Relaxed point defects in ZnAlGaSe4 (I-4)

Each is one defect in a periodic cell, named by the atoms that it adds and removes. Nearby atoms may have rearranged, and its site needn't be the most stable one. Unless it was free, the lattice is the bulk crystal's, which may come from another functional.

One Al vacancy (Al8Ga9Se36Zn9, net moment 3 μB), relaxed in r2SCAN:
62
Lattice="0 0 -10.9403 8.3509 -8.3509 -5.4702 -16.7018 0 10.9403" pbc="T T T"
Se 6.967 -7.092 -12.326
Al 2.784 -8.348 -10.939
Al 2.771 -2.777 -10.942
Se 4.124 -6.951 -9.521
Se -1.461 -6.93 -9.519
Se 1.467 -4.201 -9.516
Se -1.453 -1.375 -9.5
Ga 0.046 -2.756 -8.176
Se -4.15 -6.884 -6.895
Se 1.421 -6.89 -6.891
Se 4.146 -4.267 -6.896
Se -1.4 -4.226 -6.89
Se -4.154 -1.327 -6.89
Al -5.574 -5.58 -5.468
Al -0.003 -5.566 -5.471
Zn 2.753 -2.756 -5.519
Zn -2.756 -2.753 -5.421
Se 1.327 -4.154 -4.05
Se -1.259 -1.383 -4.084
Se -6.898 -6.976 -4.03
Se -1.325 -6.977 -4.035
Se 4.282 -6.979 -4.005
Se -9.818 -4.15 -4.045
Se -4.267 -4.146 -4.045
Se -6.89 -1.421 -4.049
Ga -2.756 -0.046 -2.765
Ga -8.397 -5.595 -2.705
Ga -2.799 -5.557 -2.742
Ga 2.794 -5.552 -2.729
Ga -8.351 0 -2.735
Se -1.372 -4.069 -1.465
Se -4.197 -7.024 -1.42
Se 1.374 -7.026 -1.436
Se -12.497 -4.084 -1.425
Se -6.951 -4.124 -1.419
Se -9.772 -1.461 -1.421
Se -4.201 -1.467 -1.425
Se 1.375 -1.453 -1.44
Zn -11.104 -5.595 -0.049
Zn -5.595 -5.598 0.049
Zn -0.001 -5.55 -0.017
Al -8.348 -2.784 -0.001
Al -2.777 -2.771 0.002
Zn -11.152 -0.001 0.017
Zn -5.55 0.001 0.017
Zn 0 0 0
Se -7.092 -6.967 1.386
Se -9.678 -4.197 1.42
Se -4.084 -4.204 1.425
Se -7.026 -1.374 1.436
Se -12.632 -1.372 1.465
Ga -5.595 -8.305 2.705
Ga -11.145 -2.799 2.742
Ga -5.552 -2.794 2.729
Se -9.726 -6.898 4.03
Se -6.979 -4.282 4.005
Se -9.725 -1.325 4.035
Se -15.318 -1.259 4.084
Al -11.122 -5.574 5.468
Zn -8.35 -2.801 5.454
Al -11.135 -0.003 5.471
Se -12.475 -1.4 6.89
